Relaxed structures from a DFT study of an ordered monolayer of the phosphonic acid C12H11O3P (R-PO(OH)2 → RPO3H* + H*, R = biphenyl-4-yl, H* on a surface anion) on bare α-Al2O3(0001)

They can include metastable forms, forms that only their symmetry keeps from distorting, and reference structures, such as a clean host or a free molecule. Many lattices were held, and may come from another functional. Learned potentials proposed many of the starting structures, and made any amorphous part.

A free molecule (12 C, 11 H, 3 O and 1 P atoms), relaxed in rev-vdW-DF2:
27
pbc="F F F"
O 1.291 -0.911 -4.524
P -0.091 -0.162 -4.198
O -1.334 -0.715 -4.773
O 0.254 1.333 -4.73
C -0.04 -0.106 -2.41
C -1.157 -0.559 -1.696
C -1.159 -0.518 -0.305
C -0.05 -0.029 0.407
C 1.064 0.424 -0.323
C 1.072 0.391 -1.713
C -0.051 0.003 1.885
C -1.215 0.334 2.599
C -1.215 0.359 3.992
C -0.053 0.05 4.701
C 1.111 -0.282 4.005
C 1.113 -0.303 2.611
H 1.448 -1.021 -5.482
H -0.559 1.804 -4.991
H -2.013 -0.955 -2.245
H -2.023 -0.9 0.243
H 1.925 0.832 0.21
H 1.942 0.757 -2.261
H -2.122 0.601 2.052
H -2.127 0.63 4.528
H -0.054 0.067 5.793
H 2.022 -0.536 4.551
H 2.02 -0.589 2.075

A free molecule (12 C, 11 H, 3 O and 1 P atoms), relaxed in rev-vdW-DF2:
27
pbc="F F F"
O -0.989 -1.219 -4.641
P -0.233 0.146 -4.227
O -0.915 1.307 -4.82
O 1.301 -0.08 -4.686
C -0.101 0.116 -2.438
C 1.035 -0.355 -1.763
C 1.064 -0.373 -0.371
C -0.032 0.078 0.383
C -1.162 0.554 -0.304
C -1.199 0.575 -1.695
C 0.007 0.062 1.862
C 1.188 0.378 2.554
C 1.224 0.362 3.947
C 0.082 0.026 4.676
C -1.098 -0.292 4.001
C -1.136 -0.272 2.608
H -0.57 -2.031 -4.297
H 1.486 0.382 -5.526
H 1.9 -0.705 -2.329
H 1.945 -0.764 0.142
H -2.011 0.944 0.262
H -2.074 0.971 -2.215
H 2.078 0.668 1.992
H 2.149 0.623 4.467
H 0.111 0.012 5.767
H -1.993 -0.565 4.563
H -2.057 -0.547 2.087

A free molecule (12 C, 11 H, 3 O and 1 P atoms), relaxed in rev-vdW-DF2:
27
pbc="F F F"
O 0.237 1.529 -4.654
P 0.322 -0.026 -4.223
O 1.524 -0.648 -4.798
O -1.092 -0.658 -4.688
C 0.172 -0.061 -2.435
C 1.349 0.055 -1.681
C 1.292 0.061 -0.291
C 0.064 -0.048 0.385
C -1.108 -0.17 -0.382
C -1.059 -0.177 -1.773
C 0.007 -0.045 1.863
C -1.041 0.6 2.542
C -1.093 0.605 3.935
C -0.101 -0.037 4.677
C 0.945 -0.684 4.016
C 1 -0.685 2.623
H -0.555 1.994 -4.323
H -1.008 -1.12 -5.544
H 2.311 0.134 -2.192
H 2.214 0.175 0.284
H -2.069 -0.293 0.122
H -1.979 -0.301 -2.347
H -1.809 1.126 1.97
H -1.91 1.121 4.444
H -0.142 -0.035 5.768
H 1.72 -1.197 4.588
H 1.808 -1.215 2.114

A slab (16 Al, 24 C, 22 H, 30 O and 2 P atoms), relaxed in rev-vdW-DF2 with the first 10 atoms held:
94
Lattice="2.6948 7.7793 0 -4.4914 1.5559 0 0 0 36" pbc="T T F"
Al -4.49 1.556 1
Al -0.897 4.668 1
O -1.574 0.59 1.137
O -3.192 2.625 1.137
O -0.621 3.009 1.137
O -2.472 5.258 1.137
O 0.401 5.737 1.137
O -1.519 7.677 1.137
Al -3.592 4.149 2.002
Al 0.001 7.261 2.002
Al -1.795 2.073 2.299
Al -2.693 6.741 2.299
O -0.218 1.62 3.293
O -2.191 3.665 3.307
O 0.619 4.041 3.298
O -1.117 6.288 3.293
O 1.402 6.777 3.307
O -0.279 8.709 3.297
Al -4.483 1.56 4.182
Al -0.891 4.671 4.181
Al -3.589 4.136 4.643
Al 0.005 7.248 4.643
O -1.393 0.484 5.512
O -3.409 2.495 5.496
O -0.612 3.206 5.506
O -2.29 5.152 5.513
O 0.184 5.607 5.495
O -1.51 7.874 5.505
Al -1.807 2.09 6.395
Al 1.785 5.204 6.39
Al -0.96 4.587 6.797
Al 2.631 7.701 6.798
O -2.06 3.467 7.635
O 1.536 6.575 7.632
O -2.922 1.197 7.685
O 0.676 4.303 7.68
O -0.283 1.447 7.783
O -1.17 6.11 7.791
H 0.872 3.367 7.926
H -0.036 8.045 7.948
H -0.827 1.391 8.608
H -1.728 6.049 8.606
Al 0.624 5.852 9.042
Al -2.957 2.737 9.05
O -3.469 4.249 9.911
O 0.121 7.373 9.897
O -4.031 1.631 10.08
O -1.472 2.394 10.073
O -0.446 4.742 10.071
O -2.384 7.067 10.069
P -0.275 3.279 10.494
P -1.183 7.938 10.491
C -0.178 3.238 12.285
C -1.09 7.869 12.281
H -1.735 0.783 12.363
H -3.486 2.984 12.379
H -1.342 5.046 12.515
H 1.371 5.612 12.52
C 0.083 8.257 12.943
C 0.502 2.211 12.952
C -0.814 4.239 13.029
C -2.204 7.476 13.03
C 0.551 2.196 14.346
C 0.136 8.244 14.336
C -0.773 4.209 14.422
C -2.149 7.48 14.423
H -1.635 0.761 14.839
H -3.393 2.952 14.853
H -1.276 4.997 14.987
H 1.461 5.621 14.991
C -0.087 3.191 15.1
C -0.98 7.86 15.095
C -0.047 3.182 16.59
C -0.938 7.862 16.585
H -2.491 5.426 16.732
H -0.326 0.327 16.782
H -2.089 2.501 16.811
H 0.245 6.057 16.752
C -1.176 2.804 17.329
C 1.107 3.57 17.284
C -0.266 6.856 17.292
C -1.587 8.87 17.311
C -1.15 2.809 18.725
C 1.13 3.59 18.679
C -0.246 6.855 18.688
C -1.557 8.879 18.706
H -0.271 0.344 19.244
H -2.45 5.46 19.192
H 0.282 6.057 19.212
H -2.044 2.509 19.274
C 0.002 3.206 19.404
C -0.888 7.869 19.399
H 0.019 3.219 20.498
H -0.867 7.872 20.493

A slab (16 Al, 24 C, 22 H, 30 O and 2 P atoms), relaxed in rev-vdW-DF2 with the first 10 atoms held:
94
Lattice="2.6948 7.7793 0 -4.4914 1.5559 0 0 0 36" pbc="T T F"
Al -4.49 1.556 1
Al -0.897 4.668 1
O -1.574 0.59 1.137
O -3.192 2.625 1.137
O -0.621 3.009 1.137
O -2.472 5.258 1.137
O 0.401 5.737 1.137
O -1.519 7.677 1.137
Al -3.592 4.149 2.002
Al 0.001 7.261 2.002
Al -1.795 2.073 2.3
Al -2.694 6.741 2.3
O -0.214 1.623 3.293
O -2.194 3.664 3.307
O 0.616 4.043 3.295
O -1.113 6.29 3.292
O 1.4 6.775 3.307
O -0.282 8.71 3.295
Al -4.488 1.561 4.174
Al -0.895 4.672 4.174
Al -3.585 4.141 4.648
Al 0.008 7.253 4.648
O -1.387 0.502 5.497
O -3.403 2.488 5.506
O -0.613 3.206 5.506
O -2.286 5.169 5.497
O 0.19 5.599 5.505
O -1.511 7.874 5.506
Al -1.812 2.098 6.427
Al 1.781 5.21 6.428
Al -0.931 4.598 6.765
Al 2.662 7.709 6.766
O -2.102 3.524 7.599
O 1.49 6.635 7.599
O -2.904 1.036 7.698
O -0.327 1.528 7.73
O 0.689 4.148 7.699
O -1.226 6.194 7.729
H -0.852 1.273 8.545
H -2.907 1.658 8.503
H 0.686 4.771 8.503
H -1.747 5.933 8.547
Al -3.411 4.027 8.786
Al 0.179 7.137 8.785
O -3.306 2.448 9.82
O 0.28 5.56 9.825
O -2.142 4.907 9.864
O 1.446 8.009 9.868
O -0.276 3.112 9.957
O -1.178 7.785 9.956
P -0.734 4.509 10.372
P -1.632 9.187 10.37
C -4.334 1.528 12.156
C -0.745 4.606 12.16
H -1.931 6.415 12.22
H -2.284 2.206 12.258
H 0.447 2.823 12.411
H 0.799 7.1 12.37
C -3.178 1.941 12.828
C -1.397 5.663 12.809
C -0.063 3.646 12.916
C 1.709 7.411 12.889
C -3.168 2.013 14.22
C -1.372 5.748 14.2
C -0.034 3.744 14.306
C 1.725 7.492 14.282
H -2.26 2.342 14.731
H -1.889 6.574 14.694
H 0.823 7.237 14.842
H 0.508 2.991 14.883
C -4.308 1.679 14.966
C -0.691 4.79 14.967
C -4.287 1.766 16.454
C -0.669 4.88 16.455
H -0.988 2.014 16.553
H 1.382 5.56 16.566
H -2.71 4.203 16.707
H -0.4 7.758 16.719
C -0.445 1.257 17.123
C 0.484 5.301 17.131
C -1.801 4.541 17.21
C -0.912 8.585 17.216
C -0.403 1.35 18.515
C 0.502 5.397 18.523
C -1.78 4.622 18.603
C -0.882 8.669 18.609
H -0.91 2.182 19.008
H 1.411 5.736 19.022
H -2.675 4.351 19.165
H -0.345 7.906 19.176
C -4.216 1.943 19.262
C -0.63 5.055 19.264
H -4.186 2.014 20.354
H -0.617 5.126 20.355

A slab (16 Al, 24 C, 22 H, 30 O and 2 P atoms), relaxed in rev-vdW-DF2 with the first 10 atoms held:
94
Lattice="2.6948 7.7793 0 -4.4914 1.5559 0 0 0 36" pbc="T T F"
Al -4.49 1.556 1
Al -0.897 4.668 1
O -1.574 0.59 1.137
O -3.192 2.625 1.137
O -0.621 3.009 1.137
O -2.472 5.258 1.137
O 0.401 5.737 1.137
O -1.519 7.677 1.137
Al -3.592 4.149 2.002
Al 0.001 7.261 2.002
Al -1.796 2.074 2.301
Al -2.692 6.742 2.3
O -0.217 1.623 3.294
O -2.194 3.665 3.298
O 0.616 4.046 3.299
O -1.11 6.29 3.293
O 1.398 6.78 3.302
O -0.278 8.712 3.303
Al -0.002 0.004 4.178
Al -0.897 4.669 4.167
Al -3.596 4.136 4.644
Al 0.015 7.275 4.653
O -1.357 0.479 5.528
O -3.381 2.503 5.493
O -0.612 3.211 5.515
O -2.278 5.164 5.472
O 0.205 5.63 5.522
O -1.536 7.875 5.486
Al -2.693 6.733 6.361
Al -1.83 2.08 6.513
Al -4.42 1.552 6.765
Al -0.929 4.603 6.755
O -2.919 1.018 7.619
O -2.108 3.571 7.608
O -0.33 1.572 7.75
O 0.688 4.22 7.673
O -1.256 6.238 7.693
O 1.55 6.681 7.719
H -0.925 1.38 8.536
H 0.649 4.827 8.477
H -1.736 5.874 8.512
H 2.088 6.392 8.524
Al -3.41 4.02 8.807
Al 0.024 7.407 8.783
O -2.168 5.022 9.813
O 0.208 5.748 9.801
O -0.281 3.263 9.901
O -1.403 7.937 9.873
O 1.328 8.176 9.905
O -3.399 2.609 10.008
P -0.755 4.641 10.335
P -4.443 1.579 10.418
C -0.812 4.662 12.124
C -1.773 9.312 12.209
H 0.353 2.855 12.304
H -2.009 6.461 12.253
H -2.427 2.228 12.375
H 0.668 7.082 12.362
C -0.17 3.648 12.843
C -1.494 5.675 12.812
C -3.322 1.915 12.919
C 1.57 7.369 12.909
C -0.2 3.655 14.237
C -1.525 5.67 14.205
C -3.328 1.905 14.313
C 1.567 7.377 14.303
H -2.063 6.463 14.731
H 0.308 2.858 14.785
H 0.658 7.089 14.837
H -2.427 2.203 14.852
C -0.875 4.664 14.936
C -1.783 9.311 15.024
C -0.893 4.666 16.425
C -1.79 9.322 16.515
H -2.941 3.987 16.595
H 1.155 5.339 16.618
H -1.172 1.795 16.683
H -0.609 7.518 16.709
C -2.04 4.286 17.135
C 0.247 5.045 17.149
C -0.652 1.001 17.224
C -1.131 8.319 17.239
C -2.046 4.278 18.53
C 0.237 5.053 18.544
C -0.647 1.015 18.619
C -1.136 8.325 18.635
H -1.165 1.819 19.144
H -2.952 3.972 19.056
H 1.137 5.358 19.081
C -0.91 4.666 19.239
H -0.615 7.53 19.172
C -4.484 1.564 19.329
H -0.917 4.666 20.333
H -4.482 1.574 20.423

A slab (16 Al and 24 O atoms), relaxed in rev-vdW-DF2 with the first 10 atoms held:
40
Lattice="2.6948 7.7793 0 -4.4914 1.5559 0 0 0 36" pbc="T T F"
Al -4.49 1.556 1
Al -0.897 4.668 1
O -1.574 0.59 1.137
O -3.192 2.625 1.137
O -0.621 3.009 1.137
O -2.472 5.258 1.137
O 0.401 5.737 1.137
O -1.519 7.677 1.137
Al -3.592 4.149 2.002
Al 0.001 7.261 2.002
Al -1.796 2.075 2.303
Al -2.694 6.742 2.302
O -0.217 1.622 3.299
O -2.192 3.669 3.297
O 0.616 4.043 3.297
O -1.115 6.29 3.299
O 1.401 6.78 3.297
O -0.283 8.71 3.297
Al -4.487 1.556 4.173
Al -0.894 4.668 4.173
Al -3.593 4.144 4.646
Al 0 7.255 4.646
O -3.366 2.515 5.504
O -0.623 3.218 5.513
O -2.297 5.15 5.507
O 0.227 5.626 5.504
O -1.521 7.886 5.513
O 1.296 8.262 5.507
Al -1.771 2.045 6.501
Al -2.669 6.713 6.501
Al -0.931 4.624 6.74
Al 2.662 7.736 6.74
O -0.458 1.548 7.674
O -1.943 3.637 7.749
O -1.356 6.216 7.673
O 1.65 6.749 7.749
O -3.041 1.382 7.813
O 0.552 4.494 7.813
Al -3.394 3.062 8.273
Al 0.199 6.173 8.273

A slab (24 Al, 24 C, 22 H, 42 O and 2 P atoms), relaxed in rev-vdW-DF2 with the first 15 atoms held:
114
Lattice="1.7966 12.4468 0 -4.4914 1.5559 0 0 0 36" pbc="T T F"
Al -4.49 1.556 1
Al -0.897 4.668 1
Al -1.796 9.335 1
O -1.574 0.59 1.137
O -3.192 2.625 1.137
O -0.621 3.009 1.137
O -2.472 5.258 1.137
O 0.401 5.737 1.137
O -1.519 7.677 1.137
O 1.121 8.369 1.137
O -0.498 10.404 1.137
O -2.417 12.344 1.137
Al -3.592 4.149 2.002
Al 0.001 7.261 2.002
Al -0.897 11.929 2.002
Al -1.799 2.073 2.298
Al -2.693 6.751 2.296
Al 0.901 9.848 2.309
O -0.225 1.624 3.307
O -2.198 3.661 3.295
O -3.89 5.591 3.293
O -1.119 6.292 3.279
O -3.085 8.34 3.297
O -0.27 8.716 3.294
O -2.003 10.958 3.313
O 0.498 11.45 3.298
O -1.176 13.386 3.309
Al -0.913 4.686 4.15
Al -1.772 9.333 4.223
Al 1.789 12.432 4.165
Al -3.621 4.163 4.628
Al 0.035 7.272 4.635
Al -0.907 11.906 4.67
O -1.381 0.49 5.527
O -3.404 2.555 5.514
O -2.304 5.14 5.469
O 0.233 5.592 5.45
O -1.486 7.908 5.463
O -3.154 9.818 5.517
O -0.651 10.29 5.545
O -2.442 12.566 5.503
O -0.648 3.215 5.559
Al -1.857 2.07 6.418
Al -2.635 6.794 6.374
Al 0.914 9.783 6.507
Al -4.473 1.562 6.736
Al -0.928 4.698 6.716
Al -1.762 9.365 6.904
O -1.294 6.223 7.523
O -2.953 1.152 7.599
O -2.961 8.202 7.629
O -3.85 5.761 7.696
O -2.124 10.952 7.717
O 0.595 11.366 7.716
O -0.406 1.627 7.762
O -2.125 3.62 7.766
O -0.242 8.848 7.757
Al -0.028 7.169 8.262
H -3.591 6.449 8.365
H -0.984 1.295 8.505
H 1.07 10.989 8.517
H -1.552 3.377 8.557
Al -1.033 12.116 8.552
Al -3.617 4.236 8.915
O -0.528 3.6 9.848
O -2.334 12.6 9.831
O -0.082 6.209 9.857
O 0.245 12.656 9.878
O -3.702 2.73 10.033
O -2.438 5.169 9.999
P -0.955 5.019 10.36
P 1.697 12.418 10.396
C -0.786 5.017 12.142
H -3.457 7.732 12.179
H -2.144 11.777 12.212
C 1.714 12.285 12.179
H -2.591 3.859 12.437
H -0.69 1.896 12.482
C 0.293 5.642 12.777
C -2.385 12.656 12.813
C -1.735 4.34 12.92
C -0.385 0.961 12.962
C 0.423 5.583 14.162
C -2.273 12.606 14.2
C -0.27 0.904 14.346
C -1.595 4.279 14.303
H -3.218 7.646 14.619
H -1.959 11.665 14.655
H -0.496 1.807 14.916
H -2.351 3.732 14.869
C -0.51 4.893 14.962
C -2.541 13.732 15.003
C -0.357 4.811 16.439
H -2.852 7.226 16.5
H -1.336 11.776 16.521
C -2.363 13.691 16.479
H -2.305 3.911 16.817
H -0.627 1.604 16.871
C -3.683 6.828 17.084
C -1.731 12.603 17.112
C -0.114 0.742 17.3
C -1.37 4.268 17.254
C -3.544 6.765 18.468
C -1.566 12.562 18.495
C -1.229 4.195 18.638
C 0.058 0.707 18.683
H -2.621 7.121 18.931
H -1.059 11.708 18.949
H -2.043 3.772 19.232
H -0.31 1.542 19.283
C -0.071 4.669 19.256
C -2.019 13.616 19.291
H 0.041 4.616 20.342
H -1.886 13.586 20.375

A slab (24 Al, 24 C, 22 H, 42 O and 2 P atoms), relaxed in rev-vdW-DF2 with the first 15 atoms held:
114
Lattice="1.7966 12.4468 0 -4.4914 1.5559 0 0 0 36" pbc="T T F"
Al -4.49 1.556 1
Al -0.897 4.668 1
Al -1.796 9.335 1
O -1.574 0.59 1.137
O -3.192 2.625 1.137
O -0.621 3.009 1.137
O -2.472 5.258 1.137
O 0.401 5.737 1.137
O -1.519 7.677 1.137
O 1.121 8.369 1.137
O -0.498 10.404 1.137
O -2.417 12.344 1.137
Al -3.592 4.149 2.002
Al 0.001 7.261 2.002
Al -0.897 11.929 2.002
Al -1.795 2.071 2.308
Al -2.698 6.742 2.295
Al 0.901 9.858 2.301
O -0.213 1.62 3.313
O -2.203 3.67 3.295
O -3.879 5.602 3.301
O -1.125 6.294 3.291
O -3.095 8.332 3.292
O -0.291 8.711 3.288
O -2.006 10.958 3.295
O 0.511 11.45 3.309
O -1.167 13.382 3.301
Al -4.465 1.56 4.223
Al -0.913 4.664 4.155
Al -1.803 9.338 4.172
Al -0.014 7.271 4.619
Al -0.868 11.928 4.637
Al -3.609 4.142 4.667
O -1.372 0.474 5.54
O -3.367 2.523 5.543
O -0.666 3.218 5.501
O -2.29 5.163 5.517
O 0.181 5.643 5.474
O -1.52 7.889 5.52
O -3.198 9.821 5.461
O -0.66 10.256 5.499
O -2.384 12.582 5.478
Al -2.753 6.777 6.42
Al 0.971 9.9 6.352
Al -1.807 2.02 6.497
Al -0.888 4.662 6.713
Al -1.833 9.31 6.771
Al -0.005 0.045 6.906
O -2.225 10.867 7.543
O -3.856 5.812 7.587
O -2.95 8.209 7.637
O -2.965 1.102 7.733
O -0.358 1.621 7.743
O -2.118 3.599 7.723
O -1.261 6.258 7.704
O 0.602 11.288 7.678
O -0.34 8.786 7.87
Al -0.973 11.882 8.215
H -1.897 6.091 8.444
H 0.058 9.491 8.433
H -1.637 3.221 8.516
Al -3.735 4.349 8.548
Al 0.221 7.133 8.64
O -0.536 3.334 9.831
O -2.491 4.873 9.939
O -1.266 11.336 9.947
O -0.191 5.954 9.995
O 0.988 8.344 9.997
P -1.017 4.7 10.385
P -2.213 10.385 10.694
H -0.495 8.954 10.824
O -1.428 9.09 11.157
H -2.594 13.192 11.18
H 0.091 2.683 12.132
C 1.543 11.098 12.063
C -2.797 11.261 12.141
C -0.815 4.64 12.168
H -1.612 6.63 12.508
C -0.158 3.549 12.751
H -1.044 0.421 12.975
C -1.095 5.772 12.951
C 0.906 11.792 13.087
C 1.206 9.025 13.266
H -3.185 9.492 13.333
C 0.268 3.611 14.076
C 0.415 11.127 14.225
C -0.681 5.823 14.279
C 0.585 9.731 14.293
H -3.627 4.346 14.484
H -1.076 1.314 14.871
C 0.045 4.76 14.853
H -0.916 6.704 14.883
H 0.238 9.187 15.175
C -0.266 11.88 15.304
C -1.812 0.804 15.496
H -3.427 8.548 16.008
H -1.431 10.201 16.023
C 0.654 4.876 16.195
C -1.193 11.259 16.16
C -2.474 1.529 16.486
H -2.254 2.594 16.609
C -3.327 7.663 16.644
H -4.082 4.343 16.707
C -3.67 5.306 17.021
C -1.856 11.982 17.152
C -1.608 13.346 17.316
H -2.594 11.483 17.786
C -2.655 7.761 17.861
H -3.941 1.468 18.079
C -2.997 5.403 18.238
H -2.248 8.724 18.182
C -2.479 6.629 18.661
H -2.872 4.513 18.86
H -1.937 6.701 19.606

A slab (24 Al, 24 C, 22 H, 42 O and 2 P atoms), relaxed in rev-vdW-DF2 with the first 15 atoms held:
114
Lattice="1.7966 12.4468 0 -4.4914 1.5559 0 0 0 36" pbc="T T F"
Al -4.49 1.556 1
Al -0.897 4.668 1
Al -1.796 9.335 1
O -1.574 0.59 1.137
O -3.192 2.625 1.137
O -0.621 3.009 1.137
O -2.472 5.258 1.137
O 0.401 5.737 1.137
O -1.519 7.677 1.137
O 1.121 8.369 1.137
O -0.498 10.404 1.137
O -2.417 12.344 1.137
Al -3.592 4.149 2.002
Al 0.001 7.261 2.002
Al -0.897 11.929 2.002
Al -1.799 2.074 2.296
Al -2.692 6.747 2.3
Al 0.901 9.852 2.309
O -0.227 1.624 3.29
O -2.199 3.667 3.289
O -3.884 5.602 3.288
O -1.111 6.293 3.297
O -3.086 8.338 3.304
O -0.269 8.713 3.305
O -2.008 10.954 3.312
O 0.495 11.45 3.295
O -1.182 13.381 3.302
Al -0.904 4.672 4.162
Al -1.778 9.333 4.203
Al 1.786 12.442 4.162
Al -3.617 4.155 4.619
Al 0.026 7.267 4.654
Al -0.906 11.929 4.667
O -1.389 0.501 5.524
O -3.41 2.537 5.478
O -0.636 3.227 5.504
O -2.303 5.157 5.457
O 0.243 5.61 5.506
O -1.506 7.913 5.491
O -3.152 9.81 5.539
O -0.646 10.298 5.532
O -2.454 12.553 5.5
Al -1.855 2.121 6.448
Al -2.639 6.749 6.37
Al 0.913 9.785 6.525
Al -4.481 1.56 6.717
Al -0.956 4.657 6.745
Al -1.726 9.43 6.835
O -2.965 1.15 7.586
O -2.064 3.572 7.648
O -1.301 6.213 7.565
O -0.364 1.604 7.724
O 0.571 4.165 7.735
O -2.982 8.299 7.706
O -0.262 8.832 7.734
O -2.125 10.96 7.733
O 0.586 11.357 7.712
H -0.978 1.382 8.476
H 0.473 4.777 8.511
Al -0.206 7.211 8.524
H -2.433 8.071 8.518
H 1.059 11.001 8.52
Al -1.037 12.142 8.556
Al -3.374 4.066 8.676
O -1.549 7.581 9.816
O 0.247 12.701 9.828
O 0.459 5.958 9.893
O -2.325 12.659 9.868
O -3.714 2.809 10.014
O -2.815 5.278 10.005
P -0.107 0.045 10.377
P -2.755 6.771 10.39
C -2.596 6.832 12.17
H 0.661 10.483 12.212
C 1.517 12.473 12.158
H -1.689 4.871 12.252
H -3.986 3.578 12.414
H 1.023 7.244 12.414
C -1.962 5.763 12.821
C 0.881 11.391 12.783
C 0.011 1.178 12.902
C -2.942 7.975 12.904
C 0.499 11.482 14.118
C -0.37 1.262 14.239
C -1.633 5.861 14.169
C -2.626 8.059 14.258
H -1.077 5.044 14.635
H 0 10.633 14.593
H -0.174 2.184 14.795
H -2.934 8.943 14.822
C -1.934 7.019 14.911
C 0.739 12.654 14.861
H -1.625 11.759 15.828
C 0.233 12.786 16.244
C -1.471 7.155 16.312
H -1.359 9.32 16.255
C -1.016 12.242 16.597
H -1.453 5.028 16.737
C -1.198 8.423 16.857
H 0.157 1.423 16.987
C -1.23 6.027 17.118
C -0.831 1.022 17.23
C -1.51 12.364 17.895
H -2.491 11.95 18.14
C -0.696 8.56 18.15
C -0.715 6.162 18.407
C -1.328 1.149 18.527
H -0.496 9.561 18.544
C -0.442 7.429 18.929
C -0.768 13.041 18.866
H -0.525 5.269 19.007
H -0.735 1.67 19.283
H -0.033 7.532 19.936
H -1.159 13.145 19.881

A slab (24 Al, 24 C, 22 H, 42 O and 2 P atoms), relaxed in rev-vdW-DF2 with the first 15 atoms held:
114
Lattice="1.7966 12.4468 0 -4.4914 1.5559 0 0 0 36" pbc="T T F"
Al -4.49 1.556 1
Al -0.897 4.668 1
Al -1.796 9.335 1
O -1.574 0.59 1.137
O -3.192 2.625 1.137
O -0.621 3.009 1.137
O -2.472 5.258 1.137
O 0.401 5.737 1.137
O -1.519 7.677 1.137
O 1.121 8.369 1.137
O -0.498 10.404 1.137
O -2.417 12.344 1.137
Al -3.592 4.149 2.002
Al 0.001 7.261 2.002
Al -0.897 11.929 2.002
Al -1.795 2.073 2.295
Al -2.695 6.748 2.297
Al 0.9 9.849 2.315
O -0.22 1.61 3.285
O -2.203 3.66 3.282
O -3.889 5.601 3.271
O -1.118 6.303 3.285
O -3.084 8.342 3.304
O -0.279 8.714 3.308
O -2.005 10.954 3.321
O 0.5 11.446 3.32
O -1.171 13.382 3.316
Al -0.911 4.682 4.151
Al -1.788 9.327 4.216
Al -2.693 14.001 4.199
Al -3.604 4.167 4.6
Al 0.006 7.259 4.649
Al -0.887 11.909 4.661
O -0.643 3.182 5.446
O -2.287 5.135 5.439
O -1.37 0.506 5.548
O -3.449 2.549 5.515
O 0.231 5.604 5.452
O -1.503 7.901 5.546
O -3.194 9.824 5.535
O -2.403 12.574 5.51
O -0.658 10.27 5.56
Al -1.891 2.112 6.324
Al -2.699 6.72 6.472
Al 0.958 9.877 6.485
Al -0.871 4.614 6.71
Al -1.838 9.308 6.843
Al -4.467 1.549 6.868
O -2.865 1.114 7.629
O -1.964 3.467 7.589
O -3.868 5.764 7.597
O -1.334 6.124 7.566
O -2.96 8.196 7.702
O -2.173 10.865 7.678
O 0.665 11.328 7.69
O -0.298 8.779 7.895
O -0.138 1.532 8.083
Al -0.904 11.926 8.224
Al -3.272 4.325 8.326
Al -0.05 6.993 8.3
H -1.001 1.721 8.515
H -0.128 9.277 8.781
O -2.615 4.846 9.939
O -0.384 6.335 10.011
O -0.846 11.994 10.047
O 0.136 9.633 10.285
H -3.416 7.322 10.623
P -1.721 5.853 10.669
H -2.246 12.774 10.705
P 0.049 11.009 10.885
O -2.511 7.161 11.032
O 1.459 11.717 11.08
H -2.199 3.175 11.708
H -2.492 10.03 11.765
C -1.216 5.046 12.182
C -1.573 3.711 12.424
C -0.691 10.978 12.521
C -1.969 10.411 12.648
H -0.113 6.757 12.917
C -0.403 5.72 13.105
C -1.123 3.065 13.572
H 0.967 11.877 13.578
H -1.394 2.018 13.73
C -0.043 11.467 13.664
C -2.595 10.372 13.889
H 0.872 8.444 13.955
C 0.045 5.067 14.247
C -0.306 3.728 14.505
C -0.667 11.399 14.91
H 0.674 5.604 14.961
C -1.962 10.867 15.045
C 0.144 3.052 15.74
H -0.123 11.738 15.795
H -1.631 1.828 15.912
H -2.463 5.67 15.876
H 0.595 7.581 15.895
C -2.664 10.858 16.349
C -0.663 2.078 16.352
C -3.128 4.947 16.355
C 0.827 8.354 16.63
H -1.643 12.604 17.128
C -2.385 11.827 17.329
C -0.271 1.471 17.545
C -2.738 4.342 17.549
C 0.126 8.376 17.834
H -0.921 0.724 18.009
H -1.778 4.603 18.001
H -0.654 7.633 18.021
C -3.555 3.382 18.151
C 1.412 10.288 18.539
C 0.415 9.345 18.797
H -3.245 2.907 19.085
H -2.85 12.613 19.282
H -0.139 9.37 19.738

A slab (16 Al, 12 C, 11 H, 27 O and 1 P atoms), relaxed in rev-vdW-DF2 with the first 10 atoms held:
67
Lattice="2.6948 7.7793 0 -4.4914 1.5559 0 0 0 36" pbc="T T F"
Al -4.49 1.556 1
Al -0.897 4.668 1
O -1.574 0.59 1.137
O -3.192 2.625 1.137
O -0.621 3.009 1.137
O -2.472 5.258 1.137
O 0.401 5.737 1.137
O -1.519 7.677 1.137
Al -3.592 4.149 2.002
Al 0.001 7.261 2.002
Al -1.796 2.076 2.299
Al -2.692 6.742 2.302
O -0.217 1.621 3.293
O -2.192 3.666 3.292
O 0.616 4.05 3.294
O -1.11 6.295 3.303
O 1.401 6.781 3.301
O -0.281 8.713 3.312
Al -0.009 0.004 4.184
Al -0.896 4.667 4.189
Al -3.586 4.147 4.621
Al 0.008 7.274 4.654
O -1.361 0.479 5.529
O -3.373 2.514 5.494
O -0.6 3.223 5.491
O -2.27 5.145 5.463
O 0.226 5.648 5.523
O -1.541 7.887 5.527
Al -1.788 2.113 6.431
Al -2.712 6.679 6.4
Al -4.398 1.536 6.78
Al -0.872 4.686 6.826
O -2.035 3.583 7.623
O -1.335 6.277 7.644
H -0.588 6.918 7.625
O -2.885 1.1 7.662
O -0.383 1.546 7.728
O 0.666 4.255 7.66
O 1.532 6.847 7.886
Al -3.53 4.201 8.273
H 1.967 6.265 8.549
Al -1.618 0.759 8.887
O -3.586 3.857 10.028
O 2.316 7.874 10.088
O -2.368 1.612 10.307
P -3.64 2.417 10.616
H -0.254 2.972 12.248
C -3.786 2.595 12.387
C 0.065 2.169 12.916
H -0.154 8.48 12.853
C -3.384 1.567 13.251
C -0.203 2.247 14.279
C -3.647 1.657 14.616
H -0.759 3.107 14.659
C 0.161 1.208 15.153
H -0.603 8.641 15.279
C -0.216 1.26 16.584
H -0.166 3.42 16.726
H 2.312 6.892 16.801
C -0.38 2.487 17.252
C 2.219 7.858 17.302
C -0.799 2.531 18.581
C 1.81 7.902 18.634
H -0.928 3.496 19.076
H 1.608 6.97 19.168
C -1.056 1.349 19.278
H -1.39 1.385 20.317
